Relaxed crystal structures

Sc2GeSe (R-3m), relaxed in r2SCAN+rVV10:
{"group": "R-3m", "cell": {"a": 3.86, "c": 19.242}, "sites": [["Sc", "6c", 0, 0, 0.2545], ["Ge", "3a", 0, 0, 0], ["Se", "3b", 0, 0, 0.5]]}

Sc2GeSe (I41/amd), relaxed in r2SCAN+rVV10:
{"group": "I4_1/amd", "origin": 1, "cell": {"a": 5.47, "c": 11.002}, "sites": [["Sc", "8e", 0, 0, 0.2451], ["Ge", "4a", 0, 0, 0], ["Se", "4b", 0, 0, 0.5]]}

Sc2GeSe (P4/mmm), relaxed in r2SCAN+rVV10:
{"group": "P4/mmm", "cell": {"a": 3.873, "c": 5.451}, "sites": [["Sc", "1c", 0.5, 0.5, 0], ["Sc", "1b", 0, 0, 0.5], ["Ge", "1a", 0, 0, 0], ["Se", "1d", 0.5, 0.5, 0.5]]}

CuGeAsSe (R3m), relaxed in r2SCAN+rVV10:
{"group": "R3m", "cell": {"a": 3.931, "c": 19.247}, "sites": [["Cu", "3a", 0, 0, 0], ["Ge", "3a", 0, 0, 0.4907], ["As", "3a", 0, 0, 0.8781], ["Se", "3a", 0, 0, 0.3677]]}

CuGeAsSe (Pca21), relaxed in r2SCAN+rVV10:
{"group": "Pca2_1", "cell": {"a": 6.773, "b": 7.835, "c": 6.476}, "sites": [["Ge", "4a", 0.0795, 0.1217, 0], ["Cu", "4a", 0.0938, 0.6264, 0.0268], ["As", "4a", 0.0766, 0.1433, 0.3827], ["Se", "4a", 0.0759, 0.6213, 0.395]]}
